Relaxed structures from a DFT study of PH2 adsorbed on Si-terminated hexagonal MoSi2(10-11)

They can include metastable forms and reference structures, such as a clean host or a free molecule. Learned potentials proposed many of the starting structures, and made any amorphous part.

A slab (H2Mo18PSi42), relaxed in rev-vdW-DF2 with the first 27 atoms held:
63
Lattice="10.3614 0 0 -1.1248 10.3002 0 0 0 22.5" pbc="T T F"
Si 4.466 0.665 6
Si 9.451 2.389 6.018
Si 7.545 4.098 6
Si 2.169 5.822 6.018
Si 0.262 7.532 6
Si 5.248 9.255 6.018
Si 1.502 1.751 6.596
Si 4.58 5.184 6.596
Si 7.659 8.617 6.596
Si 7.383 1.099 7.139
Mo 5.476 2.832 7.148
Si 0.1 4.532 7.139
Mo 8.555 6.265 7.148
Si 3.179 7.965 7.139
Mo 1.273 9.699 7.148
Mo 9.818 0.487 7.717
Mo 2.536 3.92 7.717
Mo 5.614 7.354 7.717
Si 3.408 1.566 8.296
Mo 8.417 3.292 8.287
Si 6.487 4.999 8.296
Mo 1.134 6.726 8.287
Si -0.796 8.433 8.296
Mo 4.213 10.159 8.287
Si 0.491 2.657 8.839
Si 3.57 6.09 8.839
Si 6.649 9.524 8.839
Si 1.386 0.375 9.378
Si 6.362 2.103 9.421
Si 4.466 3.805 9.368
Si 9.455 5.541 9.419
Si 7.551 7.234 9.37
Si 2.151 8.969 9.425
Si 4.546 8.342 10.043
Si 8.766 1.472 10.077
Si 1.485 4.914 10.084
Mo 2.343 2.559 10.475
Mo 5.416 5.994 10.484
Mo 8.515 9.407 10.53
Si 4.274 0.843 10.589
Si 7.342 4.255 10.562
Si 0.061 7.721 10.649
Mo 6.697 0.194 11.14
Mo 9.774 3.626 11.169
Mo 2.5 7.051 11.157
Mo 5.257 3.063 11.604
Mo 8.306 6.444 11.603
Mo 1.128 9.964 11.649
Si 0.291 1.262 11.83
Si 3.389 4.715 11.84
Si 6.375 8.13 11.803
Si 7.643 2.424 12.235
Si 0.372 5.811 12.221
Si 3.515 9.245 12.203
Si 8.659 0.098 12.819
Si 3.244 1.811 12.826
Si 1.465 3.445 12.823
Si 6.283 5.146 12.817
Si 4.546 6.875 12.863
Si 8.673 8.384 13.056
P 0.324 9.167 13.838
H 0.938 8.07 14.508
H 0.046 10.006 14.953

A slab (H2Mo18PSi42), relaxed in rev-vdW-DF2 with the first 27 atoms held:
63
Lattice="10.3614 0 0 -1.1248 10.3002 0 0 0 22.5" pbc="T T F"
Si 4.466 0.665 6
Si 9.451 2.389 6.018
Si 7.545 4.098 6
Si 2.169 5.822 6.018
Si 0.262 7.532 6
Si 5.248 9.255 6.018
Si 1.502 1.751 6.596
Si 4.58 5.184 6.596
Si 7.659 8.617 6.596
Si 7.383 1.099 7.139
Mo 5.476 2.832 7.148
Si 0.1 4.532 7.139
Mo 8.555 6.265 7.148
Si 3.179 7.965 7.139
Mo 1.273 9.699 7.148
Mo 9.818 0.487 7.717
Mo 2.536 3.92 7.717
Mo 5.614 7.354 7.717
Si 3.408 1.566 8.296
Mo 8.417 3.292 8.287
Si 6.487 4.999 8.296
Mo 1.134 6.726 8.287
Si -0.796 8.433 8.296
Mo 4.213 10.159 8.287
Si 0.491 2.657 8.839
Si 3.57 6.09 8.839
Si 6.649 9.524 8.839
Si 1.388 0.378 9.374
Si 6.356 2.102 9.427
Si 4.468 3.807 9.359
Si 9.426 5.528 9.437
Si 7.549 7.232 9.377
Si 2.164 8.978 9.422
Si 8.764 1.499 10.123
Si 1.473 4.921 10.096
Si 4.57 8.348 10.076
Mo 2.325 2.562 10.489
Mo 5.428 5.992 10.466
Mo 8.499 9.421 10.471
Si 4.27 0.842 10.576
Si 7.356 4.226 10.636
Si 0.073 7.706 10.57
Mo 6.713 0.176 11.185
Mo 9.818 3.635 11.244
Mo 2.507 7.084 11.158
Mo 5.224 3.066 11.586
Mo 8.344 6.478 11.623
Mo 1.065 9.908 11.608
Si 0.313 1.243 11.818
Si 3.417 4.762 11.802
Si 6.483 8.13 11.832
Si 3.468 9.286 12.229
Si 0.413 5.925 12.254
Si 7.462 2.298 12.366
Si 3.238 1.704 12.828
Si 6.217 5.185 12.812
Si 4.551 6.925 12.826
Si 9.405 8.582 12.812
Si 7.683 10.28 12.827
Si 1.619 3.522 12.856
P 9.039 3.312 13.595
H 8.576 4.379 14.418
H 9.644 2.424 14.521
